Relaxed structures from a DFT study of these cases:
- a 2-atom Ta cluster on Mo(110)
- a single Ta adatom on Mo(110)
- a 3-atom Ta cluster on Mo(110)
- a 4-atom Ta cluster on Mo(110)
- a 5-atom Ta cluster on Mo(110)
- a 6-atom Ta cluster on Mo(110)

They can include metastable forms and reference structures, such as a clean host or a free molecule. Learned potentials proposed many of the starting structures, and made any amorphous part.

A slab (Mo96Ta), relaxed in r2SCAN+rVV10 with the first 48 atoms held:
97
Lattice="10.8887 -7.6995 0 7.2591 10.266 0 0 0 25.2" pbc="T T F"
Mo 7.259 -5.133 2
Mo 9.981 -5.133 2
Mo 3.63 -2.566 2
Mo 6.352 -2.566 2
Mo 9.074 -2.566 2
Mo 11.796 -2.566 2
Mo 0 0 2
Mo 2.722 0 2
Mo 5.444 0 2
Mo 8.166 0 2
Mo 10.889 0 2
Mo 13.611 0 2
Mo 1.815 2.566 2
Mo 4.537 2.566 2
Mo 7.259 2.566 2
Mo 9.981 2.566 2
Mo 12.704 2.566 2
Mo 15.426 2.566 2
Mo 3.63 5.133 2
Mo 6.352 5.133 2
Mo 9.074 5.133 2
Mo 11.796 5.133 2
Mo 5.444 7.7 2
Mo 8.166 7.7 2
Mo 9.074 -6.416 4.223
Mo 5.444 -3.85 4.223
Mo 8.166 -3.85 4.223
Mo 10.889 -3.85 4.223
Mo 1.815 -1.283 4.223
Mo 4.537 -1.283 4.223
Mo 7.259 -1.283 4.223
Mo 9.981 -1.283 4.223
Mo 12.704 -1.283 4.223
Mo 0.907 1.283 4.223
Mo 3.63 1.283 4.223
Mo 6.352 1.283 4.223
Mo 9.074 1.283 4.223
Mo 11.796 1.283 4.223
Mo 14.518 1.283 4.223
Mo 2.722 3.85 4.223
Mo 5.444 3.85 4.223
Mo 8.166 3.85 4.223
Mo 10.889 3.85 4.223
Mo 13.611 3.85 4.223
Mo 4.537 6.416 4.223
Mo 7.259 6.416 4.223
Mo 9.981 6.416 4.223
Mo 6.352 8.983 4.223
Mo 7.261 -5.119 6.447
Mo 10 -5.106 6.43
Mo 0.013 0.006 6.447
Mo 13.592 -0.027 6.43
Mo 12.69 2.56 6.447
Mo 15.426 2.566 6.415
Mo 5.443 7.685 6.447
Mo 6.35 -2.568 6.452
Mo 9.07 -2.559 6.457
Mo 11.796 -2.567 6.464
Mo 2.721 -0.002 6.452
Mo 5.442 -0.003 6.452
Mo 8.165 0.001 6.451
Mo 10.881 0.002 6.457
Mo 1.823 2.565 6.457
Mo 4.538 2.566 6.451
Mo 7.261 2.569 6.452
Mo 9.982 2.569 6.452
Mo 3.634 5.126 6.457
Mo 6.354 5.135 6.452
Mo 9.075 5.135 6.455
Mo 11.808 5.125 6.465
Mo 8.155 7.708 6.465
Mo 10.887 7.698 6.455
Mo 9.095 -6.387 8.581
Mo 10.881 -3.86 8.562
Mo 8.128 -3.833 8.606
Mo 4.532 -1.29 8.586
Mo 7.257 -1.282 8.587
Mo 9.974 -1.278 8.587
Mo 12.711 -1.272 8.562
Mo 0.936 1.253 8.606
Mo 3.631 1.282 8.587
Mo 6.352 1.283 8.58
Mo 9.072 1.285 8.587
Mo 11.767 1.314 8.606
Mo 14.498 1.254 8.581
Mo 2.729 3.845 8.587
Mo 5.446 3.849 8.587
Mo 8.171 3.857 8.586
Mo 10.892 3.857 8.605
Mo 4.576 6.399 8.606
Mo 7.264 6.422 8.605
Mo 9.981 6.416 8.588
Mo 12.698 6.411 8.605
Mo 9.07 8.976 8.605
Mo 17.205 1.308 8.701
Mo 13.646 3.825 8.701
Ta 15.424 2.567 10.47

A slab (Mo96Ta), relaxed in RPBE with the first 48 atoms held:
97
Lattice="10.9981 -7.7769 0 7.3321 10.3691 0 0 0 25.4533" pbc="T T F"
Mo 7.332 -5.185 2.02
Mo 10.081 -5.185 2.02
Mo 3.667 -2.592 2.02
Mo 6.416 -2.592 2.02
Mo 9.165 -2.592 2.02
Mo 11.915 -2.592 2.02
Mo 0 0 2.02
Mo 2.749 0 2.02
Mo 5.499 0 2.02
Mo 8.248 0 2.02
Mo 10.998 0 2.02
Mo 13.748 0 2.02
Mo 1.833 2.592 2.02
Mo 4.583 2.592 2.02
Mo 7.332 2.592 2.02
Mo 10.081 2.592 2.02
Mo 12.832 2.592 2.02
Mo 15.581 2.592 2.02
Mo 3.667 5.185 2.02
Mo 6.416 5.185 2.02
Mo 9.165 5.185 2.02
Mo 11.915 5.185 2.02
Mo 5.499 7.777 2.02
Mo 8.248 7.777 2.02
Mo 9.165 -6.481 4.265
Mo 5.499 -3.889 4.265
Mo 8.248 -3.889 4.265
Mo 10.998 -3.889 4.265
Mo 1.833 -1.296 4.265
Mo 4.583 -1.296 4.265
Mo 7.332 -1.296 4.265
Mo 10.081 -1.296 4.265
Mo 12.832 -1.296 4.265
Mo 0.916 1.296 4.265
Mo 3.667 1.296 4.265
Mo 6.416 1.296 4.265
Mo 9.165 1.296 4.265
Mo 11.915 1.296 4.265
Mo 14.664 1.296 4.265
Mo 2.749 3.889 4.265
Mo 5.499 3.889 4.265
Mo 8.248 3.889 4.265
Mo 10.998 3.889 4.265
Mo 13.748 3.889 4.265
Mo 4.583 6.48 4.265
Mo 7.332 6.48 4.265
Mo 10.081 6.48 4.265
Mo 6.416 9.073 4.265
Mo 7.334 -5.171 6.514
Mo 10.101 -5.158 6.494
Mo 6.413 -2.595 6.518
Mo 9.16 -2.585 6.522
Mo 11.915 -2.592 6.53
Mo 0.012 0.007 6.514
Mo 2.748 -0.003 6.518
Mo 5.497 -0.003 6.517
Mo 8.247 0.001 6.517
Mo 10.99 0.003 6.522
Mo 13.729 -0.027 6.494
Mo 1.841 2.59 6.522
Mo 4.584 2.591 6.516
Mo 7.334 2.595 6.517
Mo 10.083 2.596 6.518
Mo 12.819 2.586 6.514
Mo 15.581 2.592 6.48
Mo 3.671 5.178 6.522
Mo 6.418 5.187 6.518
Mo 9.167 5.187 6.521
Mo 11.928 5.175 6.532
Mo 5.497 7.763 6.514
Mo 8.235 7.786 6.532
Mo 10.996 7.775 6.521
Mo 10.991 -3.899 8.638
Mo 12.838 -1.286 8.638
Mo 9.184 -6.453 8.67
Mo 8.211 -3.869 8.682
Mo 4.579 -1.301 8.665
Mo 7.329 -1.294 8.666
Mo 10.073 -1.29 8.664
Mo 0.947 1.267 8.682
Mo 3.669 1.294 8.666
Mo 6.416 1.296 8.659
Mo 9.162 1.298 8.666
Mo 11.884 1.325 8.682
Mo 14.645 1.269 8.67
Mo 2.759 3.882 8.664
Mo 5.502 3.886 8.666
Mo 8.252 3.893 8.665
Mo 11.004 3.895 8.683
Mo 4.62 6.461 8.682
Mo 7.336 6.488 8.683
Mo 10.082 6.481 8.667
Mo 12.827 6.474 8.683
Mo 9.159 9.067 8.683
Mo 17.379 1.32 8.783
Mo 13.782 3.864 8.784
Ta 15.58 2.593 10.579

A slab (Mo96Ta), relaxed in PBEsol with the first 48 atoms held:
97
Lattice="10.8412 -7.6659 0 7.2275 10.2212 0 0 0 25.0901" pbc="T T F"
Mo 7.227 -5.111 1.991
Mo 9.938 -5.111 1.991
Mo 3.614 -2.555 1.991
Mo 6.324 -2.555 1.991
Mo 9.034 -2.555 1.991
Mo 11.745 -2.555 1.991
Mo 0 0 1.991
Mo 2.71 0 1.991
Mo 5.42 0 1.991
Mo 8.13 0 1.991
Mo 10.841 0 1.991
Mo 13.552 0 1.991
Mo 1.807 2.555 1.991
Mo 4.517 2.555 1.991
Mo 7.227 2.555 1.991
Mo 9.937 2.555 1.991
Mo 12.649 2.555 1.991
Mo 15.359 2.555 1.991
Mo 3.614 5.111 1.991
Mo 6.324 5.111 1.991
Mo 9.035 5.111 1.991
Mo 11.745 5.111 1.991
Mo 5.42 7.666 1.991
Mo 8.13 7.666 1.991
Mo 9.034 -6.388 4.205
Mo 5.42 -3.833 4.205
Mo 8.13 -3.833 4.205
Mo 10.841 -3.833 4.205
Mo 1.807 -1.277 4.205
Mo 4.517 -1.277 4.205
Mo 7.227 -1.278 4.205
Mo 9.938 -1.278 4.205
Mo 12.649 -1.277 4.205
Mo 0.903 1.277 4.205
Mo 3.614 1.277 4.205
Mo 6.324 1.277 4.205
Mo 9.034 1.277 4.205
Mo 11.745 1.277 4.205
Mo 14.455 1.277 4.205
Mo 2.71 3.833 4.205
Mo 5.42 3.833 4.205
Mo 8.13 3.833 4.205
Mo 10.841 3.833 4.205
Mo 13.552 3.833 4.205
Mo 4.517 6.388 4.205
Mo 7.227 6.388 4.205
Mo 9.938 6.388 4.205
Mo 6.324 8.944 4.205
Mo 7.228 -5.098 6.418
Mo 9.954 -5.088 6.4
Mo 6.321 -2.558 6.42
Mo 11.745 -2.555 6.432
Mo 9.029 -2.549 6.426
Mo 0.011 0.004 6.418
Mo 2.709 -0.003 6.42
Mo 5.418 -0.003 6.42
Mo 8.129 0.001 6.419
Mo 10.834 0.003 6.426
Mo 13.535 -0.023 6.4
Mo 1.814 2.552 6.426
Mo 4.519 2.554 6.419
Mo 7.23 2.558 6.419
Mo 9.939 2.559 6.42
Mo 12.637 2.551 6.418
Mo 15.358 2.555 6.384
Mo 3.619 5.105 6.426
Mo 6.327 5.113 6.42
Mo 9.036 5.113 6.423
Mo 11.756 5.103 6.432
Mo 5.42 7.654 6.418
Mo 8.12 7.674 6.432
Mo 10.839 7.663 6.423
Mo 9.058 -6.355 8.538
Mo 10.835 -3.842 8.517
Mo 4.515 -1.28 8.541
Mo 7.225 -1.275 8.543
Mo 9.929 -1.272 8.541
Mo 12.654 -1.269 8.517
Mo 14.431 1.244 8.538
Mo 3.617 1.276 8.543
Mo 6.324 1.278 8.535
Mo 9.031 1.279 8.543
Mo 2.719 3.827 8.541
Mo 5.423 3.831 8.543
Mo 8.133 3.836 8.541
Mo 9.938 6.388 8.543
Mo 8.094 -3.81 8.561
Mo 0.937 1.251 8.561
Mo 11.711 1.304 8.561
Mo 17.136 1.298 8.648
Mo 10.844 3.839 8.559
Mo 13.581 3.812 8.648
Mo 4.554 6.365 8.561
Mo 7.232 6.393 8.559
Mo 12.644 6.383 8.559
Mo 9.031 8.938 8.559
Ta 15.358 2.556 10.414

A slab (Mo96Ta2), relaxed in r2SCAN+rVV10 with the first 48 atoms held:
98
Lattice="10.8887 -7.6995 0 7.2591 10.266 0 0 0 25.2" pbc="T T F"
Mo 7.259 -5.133 2
Mo 9.981 -5.133 2
Mo 3.63 -2.566 2
Mo 6.352 -2.566 2
Mo 9.074 -2.566 2
Mo 11.796 -2.566 2
Mo 0 0 2
Mo 2.722 0 2
Mo 5.444 0 2
Mo 8.166 0 2
Mo 10.889 0 2
Mo 13.611 0 2
Mo 1.815 2.566 2
Mo 4.537 2.566 2
Mo 7.259 2.566 2
Mo 9.981 2.566 2
Mo 12.704 2.566 2
Mo 15.426 2.566 2
Mo 3.63 5.133 2
Mo 6.352 5.133 2
Mo 9.074 5.133 2
Mo 11.796 5.133 2
Mo 5.444 7.7 2
Mo 8.166 7.7 2
Mo 9.074 -6.416 4.223
Mo 5.444 -3.85 4.223
Mo 8.166 -3.85 4.223
Mo 10.889 -3.85 4.223
Mo 1.815 -1.283 4.223
Mo 4.537 -1.283 4.223
Mo 7.259 -1.283 4.223
Mo 9.981 -1.283 4.223
Mo 12.704 -1.283 4.223
Mo 0.907 1.283 4.223
Mo 3.63 1.283 4.223
Mo 6.352 1.283 4.223
Mo 9.074 1.283 4.223
Mo 11.796 1.283 4.223
Mo 14.518 1.283 4.223
Mo 2.722 3.85 4.223
Mo 5.444 3.85 4.223
Mo 8.166 3.85 4.223
Mo 10.889 3.85 4.223
Mo 13.611 3.85 4.223
Mo 4.537 6.416 4.223
Mo 7.259 6.416 4.223
Mo 9.981 6.416 4.223
Mo 6.352 8.983 4.223
Mo 12.7 -5.136 6.448
Mo 6.368 -2.54 6.441
Mo 2.724 0.014 6.449
Mo 5.454 0.024 6.436
Mo 13.614 0.003 6.448
Mo 9.972 2.543 6.436
Mo 12.702 2.553 6.449
Mo 9.057 5.106 6.441
Mo 11.8 5.133 6.429
Mo 10.885 7.699 6.429
Mo 7.266 -5.13 6.456
Mo 9.984 -5.135 6.452
Mo 9.079 -2.569 6.457
Mo 11.798 -2.567 6.451
Mo 14.517 -2.566 6.451
Mo 0.003 -0.004 6.458
Mo 8.177 -0.004 6.465
Mo 10.891 -0.006 6.454
Mo 16.331 0.002 6.452
Mo 4.535 2.572 6.454
Mo 7.249 2.57 6.465
Mo 15.422 2.57 6.458
Mo 6.347 5.136 6.457
Mo 8.16 7.697 6.456
Mo 9.081 -6.415 8.603
Mo 8.197 -3.885 8.614
Mo 10.898 -3.848 8.586
Mo 4.539 -1.309 8.613
Mo 7.283 -1.3 8.59
Mo 9.988 -1.289 8.59
Mo 12.706 -1.279 8.582
Mo 15.416 -1.285 8.586
Mo 0.91 1.256 8.606
Mo 3.596 1.3 8.596
Mo 6.324 1.261 8.564
Mo 9.101 1.305 8.564
Mo 11.829 1.266 8.596
Mo 14.515 1.31 8.606
Mo 17.233 1.282 8.604
Mo 2.719 3.845 8.582
Mo 5.438 3.855 8.59
Mo 8.142 3.866 8.59
Mo 10.886 3.875 8.613
Mo 7.228 6.451 8.614
Mo 5.487 -3.831 8.654
Mo 1.805 -1.271 8.669
Mo 13.62 3.837 8.669
Mo 9.938 6.397 8.654
Ta 11.8 5.154 10.581
Ta 10.883 7.678 10.581

A slab (Mo96Ta2), relaxed in RPBE with the first 48 atoms held:
98
Lattice="10.9981 -7.7769 0 7.3321 10.3691 0 0 0 25.4533" pbc="T T F"
Mo 7.332 -5.185 2.02
Mo 10.081 -5.185 2.02
Mo 3.667 -2.592 2.02
Mo 6.416 -2.592 2.02
Mo 9.165 -2.592 2.02
Mo 11.915 -2.592 2.02
Mo 0 0 2.02
Mo 2.749 0 2.02
Mo 5.499 0 2.02
Mo 8.248 0 2.02
Mo 10.998 0 2.02
Mo 13.748 0 2.02
Mo 1.833 2.592 2.02
Mo 4.583 2.592 2.02
Mo 7.332 2.592 2.02
Mo 10.081 2.592 2.02
Mo 12.832 2.592 2.02
Mo 15.581 2.592 2.02
Mo 3.667 5.185 2.02
Mo 6.416 5.185 2.02
Mo 9.165 5.185 2.02
Mo 11.915 5.185 2.02
Mo 5.499 7.777 2.02
Mo 8.248 7.777 2.02
Mo 9.165 -6.481 4.265
Mo 5.499 -3.889 4.265
Mo 8.248 -3.889 4.265
Mo 10.998 -3.889 4.265
Mo 1.833 -1.296 4.265
Mo 4.583 -1.296 4.265
Mo 7.332 -1.296 4.265
Mo 10.081 -1.296 4.265
Mo 12.832 -1.296 4.265
Mo 0.916 1.296 4.265
Mo 3.667 1.296 4.265
Mo 6.416 1.296 4.265
Mo 9.165 1.296 4.265
Mo 11.915 1.296 4.265
Mo 14.664 1.296 4.265
Mo 2.749 3.889 4.265
Mo 5.499 3.889 4.265
Mo 8.248 3.889 4.265
Mo 10.998 3.889 4.265
Mo 13.748 3.889 4.265
Mo 4.583 6.48 4.265
Mo 7.332 6.48 4.265
Mo 10.081 6.48 4.265
Mo 6.416 9.073 4.265
Mo 7.336 -5.18 6.524
Mo 10.084 -5.188 6.518
Mo 6.43 -2.563 6.505
Mo 9.17 -2.596 6.522
Mo 11.917 -2.594 6.515
Mo 14.661 -2.591 6.515
Mo 2.753 0.012 6.515
Mo 5.508 0.023 6.498
Mo 8.26 -0.004 6.531
Mo 11.002 -0.006 6.518
Mo 13.752 0.004 6.513
Mo 16.495 0.003 6.518
Mo 1.829 2.588 6.513
Mo 4.579 2.599 6.518
Mo 7.321 2.596 6.531
Mo 10.073 2.569 6.498
Mo 12.828 2.581 6.515
Mo 15.576 2.597 6.524
Mo 6.41 5.188 6.523
Mo 9.15 5.155 6.505
Mo 11.918 5.186 6.496
Mo 8.244 7.772 6.524
Mo 10.995 7.775 6.496
Mo 7.336 10.364 6.524
Mo 6.385 1.275 8.639
Mo 9.195 1.318 8.639
Mo 9.17 -6.479 8.68
Mo 5.541 -3.873 8.748
Mo 8.279 -3.919 8.688
Mo 11.014 -3.885 8.665
Mo 13.742 -3.893 8.662
Mo 1.817 -1.286 8.749
Mo 4.583 -1.325 8.699
Mo 7.357 -1.31 8.663
Mo 10.094 -1.304 8.666
Mo 12.837 -1.292 8.662
Mo 15.564 -1.3 8.665
Mo 0.923 1.268 8.682
Mo 3.636 1.31 8.673
Mo 11.945 1.282 8.673
Mo 14.657 1.324 8.682
Mo 17.408 1.294 8.68
Mo 5.486 3.896 8.666
Mo 8.224 3.902 8.663
Mo 10.997 3.918 8.699
Mo 13.764 3.878 8.75
Mo 7.302 6.511 8.688
Mo 10.04 6.466 8.749
Ta 11.912 5.202 10.694
Ta 11.003 7.759 10.695

A slab (Mo96Ta2), relaxed in PBEsol with the first 48 atoms held:
98
Lattice="10.8412 -7.6659 0 7.2275 10.2212 0 0 0 25.0901" pbc="T T F"
Mo 7.227 -5.111 1.991
Mo 9.938 -5.111 1.991
Mo 3.614 -2.555 1.991
Mo 6.324 -2.555 1.991
Mo 9.034 -2.555 1.991
Mo 11.745 -2.555 1.991
Mo 0 0 1.991
Mo 2.71 0 1.991
Mo 5.42 0 1.991
Mo 8.13 0 1.991
Mo 10.841 0 1.991
Mo 13.552 0 1.991
Mo 1.807 2.555 1.991
Mo 4.517 2.555 1.991
Mo 7.227 2.555 1.991
Mo 9.937 2.555 1.991
Mo 12.649 2.555 1.991
Mo 15.359 2.555 1.991
Mo 3.614 5.111 1.991
Mo 6.324 5.111 1.991
Mo 9.035 5.111 1.991
Mo 11.745 5.111 1.991
Mo 5.42 7.666 1.991
Mo 8.13 7.666 1.991
Mo 9.034 -6.388 4.205
Mo 5.42 -3.833 4.205
Mo 8.13 -3.833 4.205
Mo 10.841 -3.833 4.205
Mo 1.807 -1.277 4.205
Mo 4.517 -1.277 4.205
Mo 7.227 -1.278 4.205
Mo 9.938 -1.278 4.205
Mo 12.649 -1.277 4.205
Mo 0.903 1.277 4.205
Mo 3.614 1.277 4.205
Mo 6.324 1.277 4.205
Mo 9.034 1.277 4.205
Mo 11.745 1.277 4.205
Mo 14.455 1.277 4.205
Mo 2.71 3.833 4.205
Mo 5.42 3.833 4.205
Mo 8.13 3.833 4.205
Mo 10.841 3.833 4.205
Mo 13.552 3.833 4.205
Mo 4.517 6.388 4.205
Mo 7.227 6.388 4.205
Mo 9.938 6.388 4.205
Mo 6.324 8.944 4.205
Mo 7.233 -5.109 6.426
Mo 9.939 -5.114 6.42
Mo 9.039 -2.559 6.425
Mo 11.747 -2.557 6.418
Mo 14.453 -2.554 6.418
Mo 6.337 -2.531 6.411
Mo 2.711 0.01 6.419
Mo 5.427 0.019 6.406
Mo 8.141 -0.004 6.434
Mo 10.846 -0.004 6.422
Mo 13.556 0.004 6.417
Mo 16.26 0.003 6.42
Mo 9.932 2.536 6.405
Mo 12.647 2.546 6.419
Mo 1.803 2.551 6.417
Mo 4.513 2.56 6.422
Mo 7.217 2.559 6.433
Mo 15.355 2.56 6.426
Mo 6.319 5.115 6.426
Mo 9.021 5.087 6.411
Mo 11.749 5.112 6.4
Mo 8.125 7.664 6.426
Mo 10.836 7.664 6.4
Mo 7.23 10.217 6.426
Mo 10.856 -3.83 8.541
Mo 7.256 -1.29 8.544
Mo 9.95 -1.282 8.543
Mo 12.651 -1.275 8.538
Mo 15.344 -1.281 8.541
Mo 6.297 1.258 8.519
Mo 9.061 1.297 8.519
Mo 2.707 3.83 8.538
Mo 5.408 3.838 8.543
Mo 8.102 3.845 8.544
Mo 9.041 -6.387 8.557
Mo 8.165 -3.861 8.566
Mo 5.466 -3.814 8.611
Mo 1.79 -1.266 8.62
Mo 4.522 -1.299 8.571
Mo 0.91 1.255 8.558
Mo 3.584 1.293 8.552
Mo 11.774 1.262 8.552
Mo 14.448 1.3 8.558
Mo 17.158 1.276 8.557
Mo 13.568 3.822 8.62
Mo 10.836 3.854 8.571
Mo 7.193 6.416 8.566
Mo 9.892 6.369 8.611
Ta 11.738 5.132 10.531
Ta 10.849 7.644 10.531

A slab (Mo96Ta3), relaxed in r2SCAN+rVV10 with the first 48 atoms held:
99
Lattice="10.8887 -7.6995 0 7.2591 10.266 0 0 0 25.2" pbc="T T F"
Mo 7.259 -5.133 2
Mo 9.981 -5.133 2
Mo 3.63 -2.566 2
Mo 6.352 -2.566 2
Mo 9.074 -2.566 2
Mo 11.796 -2.566 2
Mo 0 0 2
Mo 2.722 0 2
Mo 5.444 0 2
Mo 8.166 0 2
Mo 10.889 0 2
Mo 13.611 0 2
Mo 1.815 2.566 2
Mo 4.537 2.566 2
Mo 7.259 2.566 2
Mo 9.981 2.566 2
Mo 12.704 2.566 2
Mo 15.426 2.566 2
Mo 3.63 5.133 2
Mo 6.352 5.133 2
Mo 9.074 5.133 2
Mo 11.796 5.133 2
Mo 5.444 7.7 2
Mo 8.166 7.7 2
Mo 9.074 -6.416 4.223
Mo 5.444 -3.85 4.223
Mo 8.166 -3.85 4.223
Mo 10.889 -3.85 4.223
Mo 1.815 -1.283 4.223
Mo 4.537 -1.283 4.223
Mo 7.259 -1.283 4.223
Mo 9.981 -1.283 4.223
Mo 12.704 -1.283 4.223
Mo 0.907 1.283 4.223
Mo 3.63 1.283 4.223
Mo 6.352 1.283 4.223
Mo 9.074 1.283 4.223
Mo 11.796 1.283 4.223
Mo 14.518 1.283 4.223
Mo 2.722 3.85 4.223
Mo 5.444 3.85 4.223
Mo 8.166 3.85 4.223
Mo 10.889 3.85 4.223
Mo 13.611 3.85 4.223
Mo 4.537 6.416 4.223
Mo 7.259 6.416 4.223
Mo 9.981 6.416 4.223
Mo 6.352 8.983 4.223
Mo 2.72 0.001 6.448
Mo 8.151 -0.02 6.444
Mo 10.874 -0.017 6.415
Mo 13.621 -0.007 6.443
Mo 1.818 2.567 6.449
Mo 9.971 2.574 6.431
Mo 12.714 2.586 6.415
Mo 11.81 5.154 6.444
Mo 7.26 10.263 6.449
Mo 7.277 -5.124 6.452
Mo 9.986 -5.136 6.456
Mo 3.625 -2.561 6.456
Mo 6.341 -2.559 6.467
Mo 9.071 -2.587 6.452
Mo 11.791 -2.585 6.451
Mo 5.438 0.002 6.456
Mo 4.535 2.57 6.45
Mo 7.254 2.561 6.462
Mo 15.442 2.577 6.451
Mo 3.629 5.134 6.458
Mo 6.35 5.134 6.456
Mo 9.078 5.14 6.462
Mo 5.443 7.7 6.458
Mo 8.163 7.7 6.45
Mo 8.177 -3.857 8.566
Mo 10.916 -3.855 8.603
Mo 1.811 -1.28 8.588
Mo 4.519 -1.27 8.591
Mo 7.247 -1.253 8.587
Mo 9.972 -1.288 8.607
Mo 0.915 1.278 8.582
Mo 3.625 1.285 8.588
Mo 6.33 1.316 8.603
Mo 11.819 1.267 8.565
Mo 16.347 3.826 8.603
Mo 2.725 3.852 8.602
Mo 5.448 3.856 8.61
Mo 8.128 3.877 8.639
Mo 13.612 3.86 8.608
Mo 4.552 6.405 8.616
Mo 7.255 6.411 8.61
Mo 9.943 6.426 8.603
Mo 12.67 6.418 8.587
Mo 6.351 8.979 8.602
Mo 12.717 -1.314 8.663
Mo 9.079 1.274 8.684
Mo 14.552 1.28 8.663
Mo 10.899 3.848 8.684
Ta 11.05 0.037 10.608
Ta 12.723 2.4 10.608
Ta 9.995 2.556 10.678

A slab (Mo96Ta3), relaxed in RPBE with the first 48 atoms held:
99
Lattice="10.9981 -7.7769 0 7.3321 10.3691 0 0 0 25.4533" pbc="T T F"
Mo 7.332 -5.185 2.02
Mo 10.081 -5.185 2.02
Mo 3.667 -2.592 2.02
Mo 6.416 -2.592 2.02
Mo 9.165 -2.592 2.02
Mo 11.915 -2.592 2.02
Mo 0 0 2.02
Mo 2.749 0 2.02
Mo 5.499 0 2.02
Mo 8.248 0 2.02
Mo 10.998 0 2.02
Mo 13.748 0 2.02
Mo 1.833 2.592 2.02
Mo 4.583 2.592 2.02
Mo 7.332 2.592 2.02
Mo 10.081 2.592 2.02
Mo 12.832 2.592 2.02
Mo 15.581 2.592 2.02
Mo 3.667 5.185 2.02
Mo 6.416 5.185 2.02
Mo 9.165 5.185 2.02
Mo 11.915 5.185 2.02
Mo 5.499 7.777 2.02
Mo 8.248 7.777 2.02
Mo 9.165 -6.481 4.265
Mo 5.499 -3.889 4.265
Mo 8.248 -3.889 4.265
Mo 10.998 -3.889 4.265
Mo 1.833 -1.296 4.265
Mo 4.583 -1.296 4.265
Mo 7.332 -1.296 4.265
Mo 10.081 -1.296 4.265
Mo 12.832 -1.296 4.265
Mo 0.916 1.296 4.265
Mo 3.667 1.296 4.265
Mo 6.416 1.296 4.265
Mo 9.165 1.296 4.265
Mo 11.915 1.296 4.265
Mo 14.664 1.296 4.265
Mo 2.749 3.889 4.265
Mo 5.499 3.889 4.265
Mo 8.248 3.889 4.265
Mo 10.998 3.889 4.265
Mo 13.748 3.889 4.265
Mo 4.583 6.48 4.265
Mo 7.332 6.48 4.265
Mo 10.081 6.48 4.265
Mo 6.416 9.073 4.265
Mo 7.351 -5.175 6.517
Mo 10.088 -5.189 6.521
Mo 3.661 -2.587 6.521
Mo 6.404 -2.584 6.533
Mo 9.162 -2.613 6.517
Mo 11.909 -2.61 6.516
Mo 14.663 -2.589 6.524
Mo 2.747 0.002 6.512
Mo 5.492 0.003 6.521
Mo 8.235 -0.023 6.507
Mo 10.981 -0.016 6.48
Mo 13.754 -0.004 6.512
Mo 16.494 0.001 6.524
Mo 1.837 2.593 6.514
Mo 4.582 2.597 6.515
Mo 7.33 2.584 6.528
Mo 10.073 2.598 6.497
Mo 12.84 2.614 6.48
Mo 15.595 2.604 6.516
Mo 6.414 5.186 6.522
Mo 9.172 5.189 6.528
Mo 11.932 5.205 6.507
Mo 8.244 7.776 6.515
Mo 7.333 10.365 6.514
Mo 8.259 -3.896 8.64
Mo 11.025 -3.895 8.677
Mo 1.828 -1.289 8.667
Mo 4.559 -1.28 8.667
Mo 7.32 -1.265 8.662
Mo 10.074 -1.296 8.694
Mo 12.844 -1.327 8.74
Mo 0.928 1.288 8.663
Mo 3.658 1.299 8.667
Mo 6.397 1.324 8.679
Mo 11.937 1.28 8.661
Mo 14.698 1.294 8.74
Mo 2.75 3.889 8.679
Mo 5.503 3.892 8.685
Mo 8.208 3.917 8.716
Mo 13.745 3.895 8.695
Mo 16.513 3.865 8.677
Mo 4.592 6.474 8.692
Mo 7.33 6.476 8.685
Mo 10.05 6.489 8.679
Mo 12.798 6.482 8.662
Mo 6.415 9.072 8.679
Mo 9.17 1.288 8.774
Mo 11.008 3.886 8.774
Ta 11.147 0.045 10.723
Ta 12.838 2.435 10.723
Ta 10.089 2.587 10.793
